Relaxed crystal structures

Na2BaSnTe4 (I-42m), relaxed in r2SCAN+rVV10:
{"group": "I-42m", "cell": {"a": 7.946, "c": 8.449}, "sites": [["Na", "4c", 0, 0.5, 0], ["Sn", "2a", 0, 0, 0], ["Ba", "2b", 0, 0, 0.5], ["Te", "8i", 0.2051, 0.2051, 0.1811]]}

KNa2TaTe4 (I-42m), relaxed in r2SCAN+rVV10:
{"group": "I-42m", "cell": {"a": 7.859, "c": 8.69}, "sites": [["Na", "4c", 0, 0.5, 0], ["Ta", "2a", 0, 0, 0], ["K", "2b", 0, 0, 0.5], ["Te", "8i", 0.1943, 0.1943, 0.1713]]}

KBa2AlTe4 (I-42m), relaxed in r2SCAN+rVV10:
{"group": "I-42m", "cell": {"a": 8.255, "c": 8.405}, "sites": [["Ba", "4c", 0, 0.5, 0], ["Al", "2a", 0, 0, 0], ["K", "2b", 0, 0, 0.5], ["Te", "8i", 0.1853, 0.1853, 0.1879]]}

KLi2TaTe4 (I-42m), relaxed in r2SCAN+rVV10:
{"group": "I-42m", "cell": {"a": 7.423, "c": 9.159}, "sites": [["Li", "4c", 0, 0.5, 0], ["Ta", "2a", 0, 0, 0], ["K", "2b", 0, 0, 0.5], ["Te", "8i", 0.2059, 0.2059, 0.1599]]}

CsTl2TaTe4 (I-42m), relaxed in r2SCAN+rVV10:
{"group": "I-42m", "cell": {"a": 8.295, "c": 9.059}, "sites": [["Tl", "4c", 0, 0.5, 0], ["Ta", "2a", 0, 0, 0], ["Cs", "2b", 0, 0, 0.5], ["Te", "8i", 0.1859, 0.1859, 0.1585]]}

Na2BaSiTe4 (I-42m), relaxed in r2SCAN+rVV10:
{"group": "I-42m", "cell": {"a": 7.806, "c": 8.38}, "sites": [["Na", "4c", 0, 0.5, 0], ["Si", "2a", 0, 0, 0], ["Ba", "2b", 0, 0, 0.5], ["Te", "8i", 0.191, 0.191, 0.1685]]}

NiPd3Te4 (I-42m), relaxed in r2SCAN+rVV10:
{"group": "I-42m", "cell": {"a": 5.522, "c": 11.606}, "sites": [["Pd", "4c", 0, 0.5, 0], ["Ni", "2a", 0, 0, 0], ["Pd", "2b", 0, 0, 0.5], ["Te", "8i", 0.2341, 0.2341, 0.1533]]}

CsPb2AlTe4 (I-42m), relaxed in r2SCAN+rVV10:
{"group": "I-42m", "cell": {"a": 7.969, "c": 8.861}, "sites": [["Pb", "4c", 0, 0.5, 0], ["Al", "2a", 0, 0, 0], ["Cs", "2b", 0, 0, 0.5], ["Te", "8i", 0.1963, 0.1963, 0.1635]]}
